Relaxed crystal structures

AgMgCl3 (R-3), relaxed in r2SCAN+rVV10:
{"group": "R-3", "cell": {"a": 6.496, "c": 17.941}, "sites": [["Ag", "6c", 0, 0, 0.1357], ["Mg", "6c", 0, 0, 0.3378], ["Cl", "18f", 0.0075, 0.3739, 0.9207]]}

Ag2MgI4 (I-4), relaxed in r2SCAN+rVV10:
{"group": "I-4", "cell": {"a": 6.309, "c": 12.65}, "sites": [["Mg", "2a", 0, 0, 0], ["Ag", "2b", 0, 0, 0.5], ["Ag", "2c", 0, 0.5, 0.25], ["I", "8g", 0.2621, 0.2247, 0.131]]}

Ag2MgSiO4 (Pc), relaxed in r2SCAN+rVV10:
{"group": "Pn", "cell": {"a": 6.903, "b": 5.432, "c": 5.48, "beta": 90.37}, "sites": [["Si", "2a", 0.125, 0.82, 0], ["Mg", "2a", 0.8759, 0.6806, 0.4999], ["Ag", "2a", 0.139, 0.1902, 0.5013], ["Ag", "2a", 0.8598, 0.3095, 1.009], ["O", "2a", 0.0822, 0.7893, 0.2906], ["O", "2a", 0.9419, 0.7124, 0.8423], ["O", "2a", 0.1556, 0.11, 0.9316], ["O", "2a", 0.8211, 0.3362, 0.4333]]}

NaAgMgSiO4 (Pc), relaxed in r2SCAN+rVV10:
{"group": "Pn", "cell": {"a": 6.889, "b": 5.49, "c": 5.34, "beta": 90.27}, "sites": [["Si", "2a", 0.125, 0.8127, 0], ["Mg", "2a", 0.8739, 0.6861, 0.4975], ["Ag", "2a", 0.1242, 0.1844, 0.4923], ["Na", "2a", 0.8767, 0.3155, 0.9924], ["O", "2a", 0.0954, 0.7832, 0.3014], ["O", "2a", 0.934, 0.7048, 0.8539], ["O", "2a", 0.1546, 0.1002, 0.9293], ["O", "2a", 0.8156, 0.3467, 0.4158]]}

NaAgMgSiO4 (Pc), relaxed in r2SCAN:
{"group": "Pn", "cell": {"a": 6.905, "b": 5.516, "c": 5.363, "beta": 90.27}, "sites": [["Si", "2a", 0.125, 0.8122, 0], ["Mg", "2a", 0.8738, 0.6867, 0.4976], ["Ag", "2a", 0.1241, 0.1825, 0.4922], ["Na", "2a", 0.8766, 0.316, 0.9924], ["O", "2a", 0.0946, 0.7829, 0.3002], ["O", "2a", 0.9345, 0.7054, 0.8533], ["O", "2a", 0.1552, 0.0985, 0.9297], ["O", "2a", 0.8151, 0.3475, 0.4171]]}

CaAg2MgF6 (P21/c), relaxed in r2SCAN+rVV10:
{"group": "P2_1/n", "cell": {"a": 5.679, "b": 5.782, "c": 8.065, "beta": 89.5}, "sites": [["Mg", "2a", 0, 0, 0], ["Ca", "2d", 0, 0, 0.5], ["Ag", "4e", 0.5142, 0.9546, 0.2504], ["F", "4e", 0.1035, 0.0338, 0.2331], ["F", "4e", 0.7235, 0.1937, 0.0532], ["F", "4e", 0.1885, 0.2779, 0.9427]]}

Li2Ag4Ca3Mg3F18 (P4/mmm), relaxed in r2SCAN+rVV10:
{"group": "P4/mmm", "cell": {"a": 3.84, "c": 24.357}, "sites": [["Ca", "1a", 0, 0, 0], ["Ca", "2h", 0.5, 0.5, 0.1114], ["Li", "2g", 0, 0, 0.1855], ["Ag", "2h", 0.5, 0.5, 0.2582], ["Ag", "2h", 0.5, 0.5, 0.4195], ["Mg", "2g", 0, 0, 0.3388], ["Mg", "1b", 0, 0, 0.5], ["F", "4i", 0, 0.5, 0.0556], ["F", "4i", 0, 0.5, 0.1665], ["F", "2g", 0, 0, 0.2585], ["F", "4i", 0, 0.5, 0.3388], ["F", "2g", 0, 0, 0.4194], ["F", "2e", 0, 0.5, 0.5]]}

Li2Ag4Ca3Mg3F18 (P4/mbm), relaxed in r2SCAN+rVV10:
{"group": "P4/mbm", "cell": {"a": 5.389, "c": 24.564}, "sites": [["Ca", "2a", 0, 0, 0], ["Ca", "4f", 0, 0.5, 0.1109], ["Li", "4e", 0, 0, 0.1859], ["Ag", "4f", 0, 0.5, 0.2543], ["Ag", "4f", 0, 0.5, 0.4189], ["Mg", "2b", 0, 0, 0.5], ["Mg", "4e", 0, 0, 0.3385], ["F", "8k", 0.25, 0.75, 0.0553], ["F", "8k", 0.2497, 0.7497, 0.1658], ["F", "4e", 0, 0, 0.2585], ["F", "8k", 0.3107, 0.8107, 0.3376], ["F", "4e", 0, 0, 0.4191], ["F", "4h", 0.192, 0.692, 0.5]]}

Li2Ag4Mg3Cd3F18 (P4/mbm), relaxed in r2SCAN+rVV10:
{"group": "P4/mbm", "cell": {"a": 5.372, "c": 24.462}, "sites": [["Cd", "2a", 0, 0, 0], ["Cd", "4f", 0, 0.5, 0.11], ["Li", "4e", 0, 0, 0.1837], ["Ag", "4f", 0, 0.5, 0.2527], ["Ag", "4f", 0, 0.5, 0.4184], ["Mg", "2b", 0, 0, 0.5], ["Mg", "4e", 0, 0, 0.3374], ["F", "8k", 0.2501, 0.7501, 0.0548], ["F", "8k", 0.2493, 0.7493, 0.1648], ["F", "4e", 0, 0, 0.257], ["F", "8k", 0.3113, 0.8113, 0.3366], ["F", "4e", 0, 0, 0.4186], ["F", "4h", 0.1912, 0.6912, 0.5]]}

NaAgMgGeO4 (Pc), relaxed in r2SCAN:
{"group": "Pn", "cell": {"a": 7.058, "b": 5.639, "c": 5.448, "beta": 90.11}, "sites": [["Ge", "2a", 0.125, 0.8158, 0], ["Mg", "2a", 0.8738, 0.6846, 0.4976], ["Ag", "2a", 0.1227, 0.1849, 0.4912], ["Na", "2a", 0.8765, 0.3201, 0.9913], ["O", "2a", 0.0967, 0.7869, 0.3185], ["O", "2a", 0.9237, 0.701, 0.8507], ["O", "2a", 0.1536, 0.1167, 0.9239], ["O", "2a", 0.8244, 0.3519, 0.4106]]}

KAg3Mg4P4O16 (P63), relaxed in r2SCAN:
{"group": "P6_3", "cell": {"a": 10.366, "c": 7.936}, "sites": [["K", "2a", 0, 0, 0.9785], ["Ag", "6c", 0.5036, 0.4937, 1.0098], ["Mg", "2b", "1/3", "2/3", 0.2371], ["P", "2b", "1/3", "2/3", 0.798], ["P", "6c", 0.333, 0.1805, 0.3005], ["Mg", "6c", 0.351, 0.2007, 0.7015], ["O", "2b", "1/3", "2/3", 0.9823], ["O", "6c", 0.344, 0.1254, 0.4726], ["O", "6c", 0.2428, 0.506, 0.7178], ["O", "6c", 0.1259, 0.5156, 0.2596], ["O", "6c", 0.2841, 0.2944, 0.3083], ["O", "6c", 0.1812, 0.2358, 0.682]]}

KAgMgSiO4 (Pc), relaxed in r2SCAN:
{"group": "Pn", "cell": {"a": 7.135, "b": 5.669, "c": 5.531, "beta": 90.38}, "sites": [["Si", "2a", 0.125, 0.8126, 0], ["Mg", "2a", 0.8749, 0.6998, 0.5008], ["Ag", "2a", 0.1225, 0.1727, 0.4989], ["K", "2a", 0.8765, 0.3058, 0.9987], ["O", "2a", 0.0704, 0.8102, 0.2862], ["O", "2a", 0.9412, 0.7308, 0.8413], ["O", "2a", 0.1801, 0.0789, 0.9126], ["O", "2a", 0.8048, 0.3664, 0.462]]}

Na6Ag4Mg5Si5O20 (Pc), relaxed in r2SCAN+rVV10:
{"group": "Pn", "cell": {"a": 14.775, "b": 5.487, "c": 12.697, "beta": 102.12}, "sites": [["Si", "2a", 0.05, 0.8143, 0.975], ["Si", "2a", 0.2477, 0.812, 0.3693], ["Si", "2a", 0.4488, 0.8152, 0.7709], ["Si", "2a", 0.6486, 0.8104, 0.1719], ["Si", "2a", 0.849, 0.8126, 0.5724], ["Mg", "2a", 0.4481, 0.6873, 0.0209], ["Mg", "2a", 0.6497, 0.6827, 0.4222], ["Mg", "2a", 0.8477, 0.694, 0.821], ["Mg", "2a", 0.0455, 0.6779, 0.2211], ["Mg", "2a", 0.247, 0.6891, 0.6198], ["Na", "2a", 0.1427, 0.1677, 0.1616], ["Ag", "2a", 0.3458, 0.1868, 0.5696], ["Ag", "2a", 0.5465, 0.188, 0.9678], ["Ag", "2a", 0.7472, 0.1832, 0.3681], ["Ag", "2a", 0.9485, 0.1867, 0.7718], ["Na", "2a", 0.5485, 0.3136, 0.2187], ["Na", "2a", 0.7504, 0.3163, 0.6184], ["Na", "2a", 0.9443, 0.3183, 0.0161], ["Na", "2a", 0.1483, 0.3092, 0.417], ["Na", "2a", 0.3478, 0.319, 0.8189], ["O", "2a", 0.0989, 0.779, 0.1016], ["O", "2a", 0.2955, 0.792, 0.4972], ["O", "2a", 0.4973, 0.7842, 0.8982], ["O", "2a", 0.6977, 0.7806, 0.2989], ["O", "2a", 0.8992, 0.7883, 0.6995], ["O", "2a", 0.543, 0.7033, 0.1528], ["O", "2a", 0.7436, 0.7075, 0.5548], ["O", "2a", 0.9434, 0.712, 0.9527], ["O", "2a", 0.1429, 0.6985, 0.3505], ["O", "2a", 0.3431, 0.7072, 0.7504], ["O", "2a", 0.2429, 0.0945, 0.3282], ["O", "2a", 0.4459, 0.1048, 0.7385], ["O", "2a", 0.6461, 0.0978, 0.1375], ["O", "2a", 0.8468, 0.0998, 0.5368], ["O", "2a", 0.0497, 0.1052, 0.9453], ["O", "2a", 0.4081, 0.3481, 0.0007], ["O", "2a", 0.6082, 0.3433, 0.4013], ["O", "2a", 0.8091, 0.3527, 0.8016], ["O", "2a", 0.0091, 0.3374, 0.1989], ["O", "2a", 0.2072, 0.3493, 0.5994]]}

Ca3Ag3Mg4F17 (Pmc21), relaxed in r2SCAN+rVV10:
{"group": "Pmc2_1", "cell": {"a": 22.219, "b": 5.431, "c": 5.441}, "sites": [["Ca", "2a", 0, 0.7538, 0.55], ["Ca", "4c", 0.12, 0.7325, 0.0683], ["Mg", "4c", 0.2362, 0.754, 0.4764], ["Mg", "4c", 0.4118, 0.7516, 0.476], ["Ag", "4c", 0.3245, 0.7377, 0.0024], ["Ag", "2b", 0.5, 0.7536, -0.0437], ["F", "4c", 0.0643, 0.0028, 0.307], ["F", "4c", 0.0573, 0.4925, 0.2979], ["F", "4c", 0.1531, 0.6565, 0.4843], ["F", "4c", 0.2518, 0.4636, 0.259], ["F", "4c", 0.2137, 0.0574, 0.6675], ["F", "4c", 0.3232, 0.8262, 0.4654], ["F", "4c", 0.4005, 0.4723, 0.2533], ["F", "4c", 0.4238, 1.0296, 0.6964], ["F", "2b", 0.5, 0.6878, 0.4845]]}

Ca5Ag4Mg5F24 (P21/c), relaxed in r2SCAN:
{"group": "P2_1/c", "cell": {"a": 31.694, "b": 5.46, "c": 5.484, "beta": 91.67}, "sites": [["Ca", "2a", 0, 0, 0], ["Ca", "4e", 0.0857, 0.0019, 0.515], ["Ca", "4e", 0.1699, 0.9832, 0.0505], ["Mg", "4e", 0.2523, 0.0032, 0.4594], ["Mg", "4e", 0.3758, 0.0019, 0.4786], ["Mg", "2d", 0.5, 0, 0.5], ["Ag", "4e", 0.3144, 0.9873, 0.9936], ["Ag", "4e", 0.4379, 0.0041, 0.9692], ["F", "4e", 0.0443, 0.25, 0.2566], ["F", "4e", 0.0413, 0.7504, 0.2577], ["F", "4e", 0.1322, 0.2541, 0.2844], ["F", "4e", 0.1246, 0.7437, 0.2697], ["F", "4e", 0.1943, 0.8957, 0.4539], ["F", "4e", 0.2642, 0.7188, 0.2379], ["F", "4e", 0.2355, 0.3018, 0.6532], ["F", "4e", 0.3134, 0.0788, 0.4576], ["F", "4e", 0.3678, 0.7245, 0.2524], ["F", "4e", 0.3844, 0.2777, 0.7026], ["F", "4e", 0.4379, 0.9391, 0.4988], ["F", "4e", 0.5076, 0.7154, 0.2855]]}

Ca5Ag4Mg5F24 (P21/c), relaxed in r2SCAN+rVV10:
{"group": "P2_1/c", "cell": {"a": 31.505, "b": 5.44, "c": 5.449, "beta": 91.42}, "sites": [["Ca", "2a", 0, 0, 0], ["Ca", "4e", 0.0859, 0.0021, 0.5135], ["Ca", "4e", 0.1702, 0.9833, 0.0462], ["Mg", "4e", 0.252, 0.0037, 0.4648], ["Mg", "4e", 0.3756, 0.0017, 0.4818], ["Mg", "2d", 0.5, 0, 0.5], ["Ag", "4e", 0.3142, 0.988, 0.9992], ["Ag", "4e", 0.4379, 0.0037, 0.9707], ["F", "4e", 0.0443, 0.2498, 0.256], ["F", "4e", 0.0415, 0.7506, 0.2567], ["F", "4e", 0.1323, 0.2545, 0.2803], ["F", "4e", 0.1249, 0.7439, 0.2681], ["F", "4e", 0.1934, 0.9033, 0.4627], ["F", "4e", 0.2632, 0.7148, 0.2475], ["F", "4e", 0.236, 0.3058, 0.6549], ["F", "4e", 0.3133, 0.0768, 0.4623], ["F", "4e", 0.3677, 0.7227, 0.2577], ["F", "4e", 0.3841, 0.2795, 0.7036], ["F", "4e", 0.4378, 0.9395, 0.4999], ["F", "4e", 0.5076, 0.7149, 0.286]]}

Na6Ag4Mg5Si5O20 (I-4), relaxed in r2SCAN+rVV10:
{"group": "I-4", "cell": {"a": 11.066, "c": 8.148}, "sites": [["Si", "2a", 0, 0, 0], ["Si", "8g", 0.2013, 0.401, 0.0002], ["Mg", "2d", 0, 0.5, 0.75], ["Mg", "8g", 0.0997, 0.2016, 0.2501], ["Na", "2b", 0, 0, 0.5], ["Ag", "8g", 0.1999, 0.4005, 0.5012], ["Na", "2c", 0, 0.5, 0.25], ["Na", "8g", 0.1015, 0.2004, 0.7505], ["O", "8g", 0.1068, 0.0552, 0.1173], ["O", "8g", 0.3103, 0.4568, 0.1118], ["O", "8g", 0.5077, 0.8549, 0.1164], ["O", "8g", 0.7075, 0.2553, 0.1156], ["O", "8g", 0.9065, 0.654, 0.1161]]}
